Relaxed structures: Fd-3m YRh2(110) on Fm-3m GeTe(110)

2 cells of YRh2(110) on 3 of GeTe(110), with [001] along [1-1-2]; the film is strained by −2.7% and −2.7% in the plane and +2.8% along its normal. The learned potential PET-MAD placed the film on the substrate, for up to three pairs of terminations. DFT then relaxed up to 6 Å on each side of the interface, with the rest of the substrate held and the rest of the film rigid, and the same atoms of each slab alone.

The interface (33 Ge, 40 Rh, 33 Te and 20 Y atoms), relaxed in r2SCAN+rVV10:
126
Lattice="4.2036 5.9447 0 -8.4071 5.9447 0 0 0 48" pbc="T T F"
Te 0.003 2.885 6.676
Te -4.201 8.83 6.676
Te 0.002 8.83 6.676
Ge 0.003 0.172 6.969
Ge -4.2 6.117 6.969
Ge 0.003 6.117 6.969
Ge -2.098 3.04 8.563
Ge 2.106 3.04 8.563
Ge -2.098 8.985 8.563
Te -6.303 5.878 8.805
Te -2.099 5.878 8.805
Te 2.104 5.878 8.805
Te 0 2.919 11.006
Te -4.204 8.864 11.006
Te 0 8.864 11.006
Ge 0.002 0.193 11.089
Ge -4.202 6.138 11.089
Ge 0.002 6.138 11.089
Ge -2.102 2.972 13.042
Ge 2.102 2.972 13.042
Te -6.305 5.945 13.042
Te -2.102 5.945 13.042
Te 2.102 5.945 13.042
Ge -2.102 8.917 13.042
Ge 0 0 15.143
Te -4.204 2.972 15.143
Te 0 2.972 15.143
Ge -4.204 5.945 15.143
Ge 0 5.945 15.143
Te -4.204 8.917 15.143
Ge -2.102 2.972 17.245
Ge 2.102 2.972 17.245
Te -6.305 5.945 17.245
Te -2.102 5.945 17.245
Te 2.102 5.945 17.245
Ge -2.102 8.917 17.245
Ge 0 0 19.347
Te -4.204 2.972 19.347
Te 0 2.972 19.347
Ge -4.204 5.945 19.347
Ge 0 5.945 19.347
Te -4.204 8.917 19.347
Ge -2.102 2.972 21.449
Ge 2.102 2.972 21.449
Te -6.305 5.945 21.449
Te -2.102 5.945 21.449
Te 2.102 5.945 21.449
Ge -2.102 8.917 21.449
Te 0.047 2.931 23.52
Te -4.193 8.896 23.497
Te -0.019 8.901 23.509
Ge -4.007 6.093 23.555
Ge 0 0.056 23.695
Ge 0.084 6.111 23.674
Ge -2.07 3.225 25.394
Ge 2.137 3.197 25.444
Te 2.114 5.942 25.605
Te -2.042 5.988 25.593
Te -6.388 5.884 25.777
Ge -1.998 9.085 26.382
Te -0.034 2.972 27.423
Te -3.726 3.113 27.88
Ge -7.65 6.372 28.067
Te -4.583 9.173 28.179
Ge 0.295 5.639 28.464
Ge -2.975 6.588 28.579
Rh -1.925 8.806 28.92
Rh 2.857 5.614 29.149
Rh -1.616 4.099 29.243
Rh -5.599 6.87 29.307
Y 0.175 2.049 30.475
Rh -1.43 6.418 30.507
Y 1.143 7.706 30.519
Y -4.133 4.822 30.615
Rh -5.678 9.289 30.616
Y -3.154 10.738 30.625
Rh 0.64 4.842 30.714
Rh -3.604 7.765 30.838
Rh -1.518 4.172 32.001
Rh 2.742 5.606 31.984
Rh -5.78 7.084 32.022
Rh -1.441 8.552 31.997
Rh -1.49 1.908 33.269
Y 1.096 3.359 33.331
Rh -5.714 4.855 33.325
Y -3.09 6.335 33.305
Y 0.104 6.369 33.295
Y -4.143 9.32 33.33
Rh -3.599 3.386 33.36
Rh -7.821 6.348 33.38
Rh -1.51 4.124 34.681
Rh 2.693 5.61 34.68
Rh -5.713 7.096 34.681
Rh -1.51 8.582 34.68
Y 0.076 1.911 36.042
Y -4.127 4.884 36.042
Rh 0.593 4.866 36.041
Rh -1.511 6.352 36.042
Rh -3.611 7.838 36.041
Y 1.105 7.823 36.041
Rh -5.714 9.324 36.042
Y -3.099 10.795 36.041
Rh -1.513 4.112 37.422
Rh 2.7 5.619 37.422
Rh -5.717 7.084 37.422
Rh -1.504 8.591 37.422
Y 1.115 3.369 38.685
Y -3.088 6.342 38.685
Y 0.074 6.356 38.683
Y -4.129 9.329 38.683
Rh -1.496 1.891 38.801
Rh -3.605 3.367 38.793
Rh -5.699 4.864 38.801
Rh -7.809 6.34 38.793
Rh -1.511 4.115 40.149
Rh 2.703 5.61 40.149
Rh -5.714 7.087 40.149
Rh -1.5 8.582 40.149
Rh 0.598 4.854 41.345
Rh -1.498 6.348 41.349
Rh -3.606 7.826 41.345
Rh -5.702 9.32 41.349
Y 0.169 2.017 41.373
Y -4.034 4.989 41.373
Y 1.035 7.701 41.365
Y -3.168 10.674 41.365

The strained slab of Fd-3m YRh2(110) alone (40 Rh and 20 Y atoms), relaxed in r2SCAN+rVV10:
60
Lattice="4.2036 5.9447 0 -8.4071 5.9447 0 0 0 25.6" pbc="T T F"
Rh -1.582 3.985 6.815
Rh 2.803 5.726 6.815
Rh -5.785 6.956 6.815
Rh -1.401 8.699 6.815
Y 0.146 1.969 7.831
Y -4.058 4.941 7.833
Y 1.076 7.742 7.833
Y -3.128 10.715 7.834
Rh 0.611 4.856 8.069
Rh -1.491 6.342 8.069
Rh -3.593 7.828 8.069
Rh -5.695 9.314 8.069
Rh -1.507 4.09 9.402
Rh 2.729 5.621 9.402
Rh -5.711 7.062 9.402
Rh -1.475 8.594 9.402
Rh -1.491 1.883 10.73
Y 1.121 3.348 10.664
Rh -3.593 3.369 10.731
Rh -5.695 4.855 10.731
Rh -7.797 6.341 10.731
Y -3.082 6.321 10.665
Y 0.099 6.361 10.665
Y -4.105 9.334 10.665
Rh -1.491 4.113 12.078
Rh 2.712 5.599 12.077
Rh -5.695 7.085 12.078
Rh -1.492 8.571 12.077
Y 0.095 1.9 13.44
Y -4.109 4.872 13.44
Rh 0.611 4.854 13.438
Rh -1.492 6.34 13.439
Rh -3.592 7.827 13.438
Y 1.123 7.812 13.439
Rh -5.696 9.313 13.439
Y -3.081 10.784 13.439
Rh -1.495 4.101 14.819
Rh 2.718 5.607 14.819
Rh -5.699 7.073 14.819
Rh -1.485 8.58 14.819
Y 1.134 3.358 16.082
Y -3.069 6.33 16.082
Y 0.093 6.345 16.08
Y -4.111 9.317 16.08
Rh -1.477 1.88 16.198
Rh -3.587 3.356 16.191
Rh -5.681 4.852 16.198
Rh -7.79 6.328 16.191
Rh -1.492 4.104 17.546
Rh 2.722 5.598 17.546
Rh -5.696 7.076 17.546
Rh -1.482 8.571 17.546
Rh 0.616 4.842 18.742
Rh -1.479 6.337 18.746
Rh -3.587 7.814 18.742
Rh -5.683 9.309 18.746
Y 0.188 2.006 18.771
Y -4.016 4.978 18.771
Y 1.054 7.69 18.762
Y -3.15 10.662 18.762

The interface (33 Ge, 40 Rh, 33 Te and 20 Y atoms), relaxed in r2SCAN+rVV10:
126
Lattice="4.2036 5.9447 0 -8.4071 5.9447 0 0 0 50.4" pbc="T T F"
Te 0.003 2.885 7.413
Te -4.201 8.83 7.413
Te 0.002 8.83 7.413
Ge 0.003 0.172 7.706
Ge -4.2 6.117 7.706
Ge 0.003 6.117 7.706
Ge -2.098 3.04 9.3
Ge 2.106 3.04 9.3
Ge -2.098 8.985 9.3
Te -6.303 5.878 9.543
Te -2.099 5.878 9.543
Te 2.104 5.878 9.543
Te 0 2.919 11.743
Te -4.204 8.864 11.743
Te 0 8.864 11.743
Ge 0.002 0.193 11.826
Ge -4.202 6.138 11.826
Ge 0.002 6.138 11.826
Ge -2.102 2.972 13.779
Ge 2.102 2.972 13.779
Te -6.305 5.945 13.779
Te -2.102 5.945 13.779
Te 2.102 5.945 13.779
Ge -2.102 8.917 13.779
Ge 0 0 15.881
Te -4.204 2.972 15.881
Te 0 2.972 15.881
Ge -4.204 5.945 15.881
Ge 0 5.945 15.881
Te -4.204 8.917 15.881
Ge -2.102 2.972 17.983
Ge 2.102 2.972 17.983
Te -6.305 5.945 17.983
Te -2.102 5.945 17.983
Te 2.102 5.945 17.983
Ge -2.102 8.917 17.983
Ge 0 0 20.084
Te -4.204 2.972 20.084
Te 0 2.972 20.084
Ge -4.204 5.945 20.084
Ge 0 5.945 20.084
Te -4.204 8.917 20.084
Ge -2.102 2.972 22.186
Ge 2.102 2.972 22.186
Te -6.305 5.945 22.186
Te -2.102 5.945 22.186
Te 2.102 5.945 22.186
Ge -2.102 8.917 22.186
Te -4.127 2.983 24.337
Te 0.002 2.987 24.253
Te -4.29 8.93 24.297
Ge -4.02 5.834 24.421
Ge -0.062 5.818 24.429
Ge -4.213 11.79 24.405
Ge -2.134 8.673 26.221
Ge -2.134 2.816 26.344
Ge -6.381 8.744 26.261
Te -2.066 5.946 26.437
Te -6.289 5.966 26.384
Te 2.104 5.988 26.424
Te -4.303 3.236 28.19
Te -4.203 8.952 28.379
Ge -7.111 5.382 28.973
Te 0.282 3.022 29.238
Y 2.486 5.431 29.438
Ge 0.327 7.225 29.919
Ge -3.791 5.962 30.03
Rh 0.315 0.724 30.76
Rh -3.833 3.685 30.778
Y -2.261 8.435 30.76
Rh -1.816 2.104 31.013
Rh -5.932 5.283 31.042
Y -1.145 5.031 31.073
Y -5.653 8.181 31.068
Rh -3.944 10.357 32.249
Rh 0.197 7.391 32.41
Rh 0.218 2.761 32.477
Rh -3.815 5.83 32.484
Y 2.753 6.396 33.345
Y -2.355 3.565 33.716
Rh 2.36 3.591 33.734
Rh 0.216 5.068 33.733
Y -6.598 6.581 33.74
Rh -3.933 8.098 33.658
Y -1.301 9.549 33.687
Rh -1.825 6.633 33.793
Rh -3.916 10.332 35.004
Rh 0.251 2.838 35.068
Rh -3.933 5.899 35.107
Rh 0.328 7.31 35.081
Rh 0.286 0.651 36.416
Rh -1.814 2.138 36.414
Rh -3.917 3.624 36.416
Rh -6.018 5.11 36.414
Y -1.302 5.095 36.415
Y 1.873 5.128 36.416
Y -5.506 8.067 36.415
Y -2.33 8.1 36.416
Rh 0.287 2.882 37.774
Rh -3.917 5.854 37.774
Rh 0.286 7.34 37.773
Rh -3.917 10.313 37.773
Rh 2.39 3.624 39.139
Rh 0.286 5.11 39.144
Rh -1.814 6.597 39.139
Rh -3.917 8.082 39.144
Y -2.326 3.648 39.181
Y -6.529 6.621 39.181
Y 2.896 6.575 39.181
Y -1.307 9.547 39.181
Rh 0.309 2.91 40.465
Rh -3.894 5.882 40.465
Rh 0.266 7.31 40.466
Rh -3.937 10.283 40.466
Rh 0.287 0.651 41.799
Rh -1.813 2.133 41.789
Rh -3.916 3.623 41.799
Rh -6.017 5.105 41.789
Y -1.365 5.004 42.053
Y 1.937 5.213 42.05
Y -5.569 7.976 42.053
Y -2.267 8.185 42.05
Rh 0.396 3.038 43.02
Rh -3.808 6.011 43.02
Rh 0.18 7.184 43.02
Rh -4.023 10.156 43.02

The strained slab of Fd-3m YRh2(110) alone (40 Rh and 20 Y atoms), relaxed in r2SCAN+rVV10:
60
Lattice="4.2036 5.9447 0 -8.4071 5.9447 0 0 0 25.6" pbc="T T F"
Y -1.416 4.969 6.825
Y 1.938 5.255 6.826
Y -5.619 7.943 6.827
Y -2.265 8.226 6.827
Rh 0.261 0.652 6.893
Rh -1.84 2.14 6.891
Rh -3.943 3.625 6.894
Rh -6.044 5.112 6.892
Rh 0.281 2.909 8.06
Rh -3.923 5.881 8.062
Rh 0.244 7.313 8.062
Rh -3.96 10.285 8.062
Rh 2.36 3.634 9.425
Rh 0.252 5.111 9.427
Rh -1.844 6.606 9.424
Rh -3.952 8.084 9.426
Y -2.362 3.632 9.513
Y -6.566 6.604 9.513
Y 2.883 6.592 9.513
Y -1.32 9.565 9.513
Rh 0.251 2.867 10.776
Rh -3.953 5.84 10.777
Rh 0.271 7.357 10.776
Rh -3.933 10.329 10.776
Rh 0.258 0.654 12.165
Rh -1.842 2.14 12.164
Rh -3.945 3.627 12.165
Rh -6.046 5.113 12.164
Y -1.33 5.098 12.164
Y 1.845 5.131 12.165
Y -5.534 8.07 12.164
Y -2.358 8.103 12.165
Rh 0.259 2.885 13.523
Rh -3.945 5.857 13.523
Rh 0.258 7.343 13.522
Rh -3.945 10.316 13.522
Rh 2.362 3.627 14.888
Y -2.354 3.651 14.93
Rh 0.258 5.113 14.893
Y -6.558 6.623 14.93
Rh -1.842 6.599 14.888
Y 2.868 6.578 14.93
Rh -3.945 8.085 14.893
Y -1.335 9.55 14.93
Rh 0.281 2.913 16.214
Rh -3.922 5.885 16.214
Rh 0.238 7.313 16.215
Rh -3.965 10.286 16.215
Rh 0.259 0.654 17.548
Rh -1.841 2.135 17.538
Rh -3.944 3.626 17.548
Rh -6.045 5.108 17.538
Y -1.393 5.007 17.802
Y 1.909 5.216 17.799
Y -5.597 7.979 17.802
Y -2.295 8.188 17.799
Rh 0.368 3.041 18.769
Rh -3.836 6.014 18.769
Rh 0.152 7.187 18.769
Rh -4.051 10.159 18.769

The interface (33 Ge, 40 Rh, 33 Te and 20 Y atoms), relaxed in r2SCAN+rVV10:
126
Lattice="4.2036 5.9447 0 -8.4071 5.9447 0 0 0 50.4" pbc="T T F"
Te 0.003 2.885 7.296
Te -4.201 8.83 7.296
Te 0.002 8.83 7.296
Ge 0.003 0.172 7.589
Ge -4.2 6.117 7.589
Ge 0.003 6.117 7.589
Ge -2.098 3.04 9.183
Ge 2.106 3.04 9.183
Ge -2.098 8.985 9.183
Te -6.303 5.878 9.425
Te -2.099 5.878 9.425
Te 2.104 5.878 9.425
Te 0 2.919 11.626
Te -4.204 8.864 11.626
Te 0 8.864 11.626
Ge 0.002 0.193 11.709
Ge -4.202 6.138 11.709
Ge 0.002 6.138 11.709
Ge -2.102 2.972 13.662
Ge 2.102 2.972 13.662
Te -6.305 5.945 13.662
Te -2.102 5.945 13.662
Te 2.102 5.945 13.662
Ge -2.102 8.917 13.662
Ge 0 0 15.763
Te -4.204 2.972 15.763
Te 0 2.972 15.763
Ge -4.204 5.945 15.763
Ge 0 5.945 15.763
Te -4.204 8.917 15.763
Ge -2.102 2.972 17.865
Ge 2.102 2.972 17.865
Te -6.305 5.945 17.865
Te -2.102 5.945 17.865
Te 2.102 5.945 17.865
Ge -2.102 8.917 17.865
Ge 0 0 19.967
Te -4.204 2.972 19.967
Te 0 2.972 19.967
Ge -4.204 5.945 19.967
Ge 0 5.945 19.967
Te -4.204 8.917 19.967
Ge -2.102 2.972 22.069
Ge 2.102 2.972 22.069
Te -6.305 5.945 22.069
Te -2.102 5.945 22.069
Te 2.102 5.945 22.069
Ge -2.102 8.917 22.069
Te 0.011 8.908 24.084
Ge 0.056 0.123 24.153
Te -0.057 2.956 24.206
Ge 0.015 6.088 24.215
Te -4.118 8.894 24.191
Ge -4.265 6.027 24.251
Te -6.251 5.938 26.246
Te 2.053 5.948 26.229
Ge -2.121 9.075 26.152
Ge -1.988 3.075 26.255
Ge 2.101 3.157 26.343
Te -2.082 5.917 26.313
Te 0.043 2.623 28.219
Ge 0.058 6.057 28.159
Te -4.148 9.37 28.208
Ge -4.26 5.721 28.438
Te -0.153 8.73 29.379
Rh -0.138 4.54 29.913
Rh -4.337 7.529 29.94
Ge 3.996 5.851 30.09
Rh -4.376 5.073 30.898
Rh -0.215 2.118 30.989
Y 2.267 3.466 30.961
Y -1.896 6.449 30.997
Y 1.39 6.668 31.15
Y -2.701 9.628 31.074
Rh -2.301 3.568 31.245
Rh -6.489 6.485 31.199
Rh -0.238 8.868 32.55
Rh -0.242 4.334 32.56
Rh 3.928 5.782 32.563
Rh -4.392 7.201 32.553
Y 1.351 2.101 33.798
Y -2.84 5.077 33.836
Rh -0.223 6.577 33.8
Rh -4.45 9.492 33.809
Y -1.799 2.087 33.865
Y -6.029 5.06 33.856
Rh 1.861 5.051 33.869
Rh -2.336 8.049 33.855
Rh -0.254 4.332 35.214
Rh -4.442 7.284 35.211
Rh -0.243 8.77 35.227
Rh 3.964 5.768 35.253
Rh -0.24 2.084 36.568
Rh -2.34 3.571 36.566
Y 2.375 3.556 36.567
Rh -4.444 5.057 36.568
Rh -6.544 6.543 36.566
Y -1.829 6.528 36.567
Y 1.347 6.561 36.568
Y -2.857 9.534 36.568
Rh -0.227 4.331 37.888
Rh -4.431 7.303 37.888
Rh 3.964 5.798 37.952
Rh -0.24 8.77 37.952
Y -1.828 2.065 39.255
Y 1.353 2.106 39.266
Y -6.032 5.038 39.255
Rh 1.865 5.046 39.317
Y -2.851 5.079 39.266
Rh -0.244 6.538 39.317
Rh -2.339 8.019 39.317
Rh -4.447 9.511 39.317
Rh -0.25 4.29 40.554
Rh -4.453 7.263 40.554
Rh 3.941 5.763 40.698
Rh -0.263 8.735 40.698
Rh -0.229 2.081 41.874
Rh -2.341 3.572 41.871
Rh -4.432 5.054 41.874
Rh -6.544 6.544 41.871
Y 1.415 6.645 42.017
Y -2.789 9.618 42.017
Y 2.297 3.434 42.099
Y -1.906 6.407 42.099
Rh -0.074 4.535 43.105
Rh -4.277 7.507 43.105

The strained slab of Fd-3m YRh2(110) alone (40 Rh and 20 Y atoms), relaxed in r2SCAN+rVV10:
60
Lattice="4.2036 5.9447 0 -8.4071 5.9447 0 0 0 26.88" pbc="T T F"
Rh -0.048 4.553 6.885
Rh -4.251 7.526 6.886
Y 2.325 3.45 7.903
Y -1.879 6.423 7.903
Y 1.438 6.655 7.994
Y -2.766 9.627 7.994
Rh -0.198 2.113 8.155
Rh -2.3 3.598 8.154
Rh -4.402 5.085 8.155
Rh -6.503 6.57 8.154
Rh 3.967 5.774 9.323
Rh -0.237 8.747 9.323
Rh -0.209 4.329 9.467
Rh -4.412 7.301 9.467
Y -1.799 2.081 10.728
Y 1.384 2.123 10.737
Y -6.003 5.053 10.728
Y -2.82 5.096 10.737
Rh 1.893 5.074 10.733
Rh -0.207 6.558 10.735
Rh -2.311 8.046 10.734
Rh -4.411 9.531 10.734
Rh -0.22 4.314 12.093
Rh 4.003 5.828 12.065
Rh -4.423 7.286 12.093
Rh -0.2 8.801 12.065
Rh -0.208 2.102 13.448
Rh -2.309 3.588 13.447
Y 2.407 3.573 13.447
Rh -4.412 5.074 13.448
Y -1.797 6.545 13.447
Rh -6.512 6.56 13.447
Y 1.379 6.578 13.448
Y -2.825 9.551 13.448
Rh -0.195 4.348 14.768
Rh 3.995 5.815 14.832
Rh -4.399 7.32 14.768
Rh -0.208 8.787 14.832
Y -1.796 2.083 16.135
Y 1.385 2.124 16.146
Y -6 5.055 16.135
Y -2.819 5.096 16.146
Rh 1.897 5.063 16.197
Rh -0.212 6.555 16.197
Rh -2.307 8.036 16.197
Rh -4.416 9.528 16.197
Rh -0.218 4.307 17.434
Rh -4.422 7.28 17.434
Rh 3.972 5.78 17.579
Rh -0.231 8.752 17.579
Rh -0.197 2.098 18.755
Rh -2.309 3.589 18.751
Rh -4.4 5.071 18.755
Rh -6.512 6.561 18.751
Y 1.446 6.662 18.898
Y -2.757 9.635 18.898
Y 2.329 3.451 18.98
Y -1.874 6.424 18.98
Rh -0.042 4.552 19.985
Rh -4.245 7.524 19.985
